Relaxed surfaces of PbGeTe2 (R3m)

Miller indices refer to the conventional cell with roughly a = 4.4 Å, c = 21.8 Å. A slab's termination, or an adsorbate's site, needn't be the most stable one. Unless it was free, the lattice is the bulk crystal's, which may come from another functional.

A (10-14) slab (5 Ge, 5 Pb and 10 Te atoms), relaxed in r2SCAN with the first 4 atoms held:
20
Lattice="4.3859 0 0 0 9.0629 0 0 0 27.2921" pbc="T T F"
Pb 0 4.44 13.51
Ge 0 8.945 13.528
Te 2.193 6.624 13.565
Te 2.193 1.77 13.782
Te 2.193 2.1 7.297
Pb 0 0.022 7.407
Te 2.193 6.353 7.543
Ge 0 4.579 7.628
Pb 2.193 2.127 10.442
Te 0 4.347 10.376
Ge 2.193 6.705 10.397
Te 0 8.575 10.488
Te 0 8.801 16.671
Pb 2.193 6.619 16.82
Te 0 3.958 16.879
Ge 2.193 2.081 17.052
Ge 0 4.395 19.629
Pb 0 8.89 19.72
Te 2.193 1.949 19.841
Te 2.193 6.156 19.946

A (11-20) slab (7 Ge, 7 Pb and 14 Te atoms), relaxed in r2SCAN:
28
Lattice="7.5966 0 0 2.5322 7.5159 0 0 0 27.5778" pbc="T T F"
Te 2.433 2.017 7.154
Te 7.508 5.421 7.233
Pb 0.077 0.201 7.302
Ge 5.274 3.974 7.512
Ge 1.311 3.791 9.044
Pb 3.759 0.17 9.235
Te 6.27 2.072 9.338
Te 3.687 5.522 9.276
Pb 0.112 0.195 11.628
Te 2.437 2.005 11.592
Te 7.527 5.425 11.657
Ge 5.278 3.972 11.774
Pb 3.773 0.163 13.789
Te 6.249 2.118 13.789
Ge 8.859 3.918 13.789
Te 3.724 5.477 13.789
Ge 5.278 3.972 15.803
Pb 0.112 0.195 15.95
Te 7.527 5.425 15.921
Te 2.437 2.005 15.986
Te 6.27 2.072 18.24
Pb 3.759 0.17 18.343
Te 3.687 5.522 18.302
Ge 1.311 3.791 18.534
Ge 5.274 3.974 20.066
Pb 0.077 0.201 20.276
Te 7.508 5.421 20.345
Te 2.433 2.017 20.423

A (10-17) slab (6 Ge, 6 Pb and 12 Te atoms), relaxed in r2SCAN with the first 8 atoms held:
24
Lattice="4.3859 0 0 -2.193 11.6205 0 0 0 28.1741" pbc="T T F"
Te 0 9.277 12.123
Ge 2.193 7.39 12.391
Te 0 5.166 13.056
Pb 2.193 3.049 13.594
Te 0 0.553 14.58
Ge 0 10.287 14.847
Te 2.193 8.063 15.512
Pb 0 5.946 16.051
Te 0.014 3.783 7.325
Ge 2.209 2.089 7.768
Te 2.196 10.967 8.159
Pb 0.006 9.035 8.91
Te 2.195 6.445 9.717
Ge 0.008 4.669 9.958
Te 2.193 2.302 10.557
Pb 0.005 0.196 11.093
Te 2.188 3.415 17.008
Ge 0.006 1.584 17.481
Te -0.008 10.92 17.931
Pb 2.191 8.774 18.441
Te -0.009 6.29 19.412
Ge 2.188 4.534 19.556
Te -0.007 2.18 20.404
Pb 2.187 0.195 20.829

A (21-34) slab (8 Ge, 8 Pb and 16 Te atoms), relaxed in r2SCAN with the first 16 atoms held:
32
Lattice="7.931 0 0 2.4255 11.3478 0 0 0 24.2788" pbc="T T F"
Ge 5.37 2.242 10
Te 3.931 5.093 10.017
Pb 2.649 7.91 9.992
Te 8.741 10.845 10.113
Pb 1.436 0.541 11.384
Ge 6.583 6.221 11.392
Te 5.144 9.072 11.408
Te 7.529 3.476 11.504
Te 3.931 1.703 12.799
Pb 2.649 4.519 12.775
Ge 7.796 10.2 12.783
Te 8.741 7.455 12.895
Ge 6.583 2.831 14.174
Te 5.144 5.681 14.191
Pb 3.861 8.498 14.166
Te 7.529 0.086 14.286
Te 3.85 8.503 7.261
Te 6.302 2.918 7.421
Pb 2.484 11.213 7.519
Ge 5.342 5.496 7.672
Te 2.56 1.161 8.579
Te 7.466 6.908 8.742
Ge 6.036 9.363 8.749
Pb 1.018 3.823 8.753
Ge 8.011 6.818 15.507
Pb 2.869 1.16 15.614
Te 1 4.112 15.572
Te 6.439 9.646 15.562
Ge 8.818 10.504 16.634
Te 5.32 2.4 16.817
Pb 3.746 4.939 16.768
Te 2.138 8.07 16.837
